Relaxed surfaces of Pt3Se4 (R-3m)

Miller indices refer to the conventional cell with roughly a = 3.7 Å, c = 34.6 Å. A slab's termination, or an adsorbate's site, needn't be the most stable one. Unless it was free, the lattice is the bulk crystal's, which may come from another functional.

A (0001) slab (Pt3Se4), relaxed in r2SCAN with the first 3 atoms held:
7
Lattice="3.7409 0 0 -1.8704 3.2397 0 0 0 23.2103" pbc="T T F"
Se 1.87 1.08 9.688
Se 0 0 12.242
Pt 0 2.16 13.371
Se 0 0 7.092
Pt 0 2.16 8.393
Pt 1.87 1.08 14.989
Se 0 0 16.118

A (0001) slab (Pt3Se4), relaxed in r2SCAN with the first 3 atoms held:
7
Lattice="3.7409 0 0 -1.8704 3.2397 0 0 0 23.2103" pbc="T T F"
Se 0 0 5.842
Pt 0 2.16 7.143
Se 1.87 1.08 8.438
Se 0 0 11.176
Pt 0 2.16 12.313
Pt 1.87 1.08 13.932
Se 0 0 15.06

A (0001) slab with O added as an adsorbate (OPt9Se12), relaxed in r2SCAN with the first 9 atoms held:
22
Lattice="0 6.4794 0 -5.6113 3.2397 0 0 0 23.2103" pbc="T T F"
Se 0 0 5.842
Se -1.87 3.24 5.842
Se -3.741 6.479 5.842
Pt -3.741 2.16 7.143
Pt 0 2.16 7.143
Pt -1.87 5.4 7.143
Se -1.87 1.08 8.438
Se -3.741 4.32 8.438
Se 0 4.32 8.438
Se 0 0 11.242
Se -1.87 3.24 11.217
Se -3.741 6.479 11.217
Pt -3.743 2.161 12.359
Pt 0 2.157 12.359
Pt -1.868 5.401 12.359
Pt -1.892 1.092 13.981
Pt -3.72 4.332 13.981
Pt 0 4.295 13.981
Se 0 0 15.058
Se -1.87 3.24 15.142
Se -3.741 6.479 15.142
O 0 0 16.691

A (0001) slab with O added as an adsorbate (OPt9Se12), relaxed in r2SCAN with the first 12 atoms held:
22
Lattice="0 6.4794 0 -5.6113 3.2397 0 0 0 23.2103" pbc="T T F"
Se 0 0 5.842
Se -1.87 3.24 5.842
Se -3.741 6.479 5.842
Pt -1.87 1.08 6.972
Pt -3.741 4.32 6.972
Pt 0 4.32 6.972
Pt -3.741 2.16 8.589
Pt 0 2.16 8.589
Pt -1.87 5.4 8.589
Se 0 0 9.719
Se -1.87 3.24 9.719
Se -3.741 6.479 9.719
Se -1.85 1.07 12.467
Se -3.761 4.31 12.467
Se 0 4.342 12.467
Pt -3.722 2.15 13.783
Pt 0 2.183 13.785
Pt -1.89 5.39 13.783
Se 0 -0.001 14.974
Se -1.871 3.241 15.094
Se -3.74 6.481 15.094
O 0 6.474 16.609

A (0001) slab with O2H added as an adsorbate (HO2Pt9Se12), relaxed in r2SCAN with the first 9 atoms held:
24
Lattice="0 6.4794 0 -5.6113 3.2397 0 0 0 23.2103" pbc="T T F"
Se 0 0 5.842
Se -1.87 3.24 5.842
Se -3.741 6.479 5.842
Pt -3.741 2.16 7.143
Pt 0 2.16 7.143
Pt -1.87 5.4 7.143
Se -1.87 1.08 8.438
Se -3.741 4.32 8.438
Se 0 4.32 8.438
Se -5.61 3.247 11.182
Se -1.868 3.252 11.23
Se -3.737 6.493 11.231
Pt -3.742 2.176 12.363
Pt -5.608 5.404 12.353
Pt -1.865 5.414 12.364
Pt -1.912 1.123 13.982
Pt -3.696 4.363 13.983
Pt -5.607 7.507 13.976
Se 0 6.474 14.907
Se -1.875 3.255 15.172
Se -3.733 6.491 15.175
O -0.048 6.318 16.801
O -0.065 1.143 17.376
H -1.017 1.306 17.473

A (0001) slab with O2H added as an adsorbate (HO2Pt9Se12), relaxed in r2SCAN with the first 12 atoms held:
24
Lattice="0 6.4794 0 -5.6113 3.2397 0 0 0 23.2103" pbc="T T F"
Se 0 0 5.842
Se -1.87 3.24 5.842
Se -3.741 6.479 5.842
Pt -1.87 1.08 6.972
Pt -3.741 4.32 6.972
Pt 0 4.32 6.972
Pt -3.741 2.16 8.589
Pt 0 2.16 8.589
Pt -1.87 5.4 8.589
Se 0 0 9.719
Se -1.87 3.24 9.719
Se -3.741 6.479 9.719
Se -1.661 7.423 12.313
Se -3.617 4.237 12.427
Se -5.481 7.501 12.414
Pt -5.504 5.326 13.688
Pt -1.753 5.339 13.708
Pt -3.593 8.54 13.664
Se -1.771 3.169 14.979
Se -3.653 6.421 14.984
Se -5.579 3.233 15.062
O -1.208 6.938 16.543
H -0.755 2.142 17.223
O -0.533 1.237 17.505
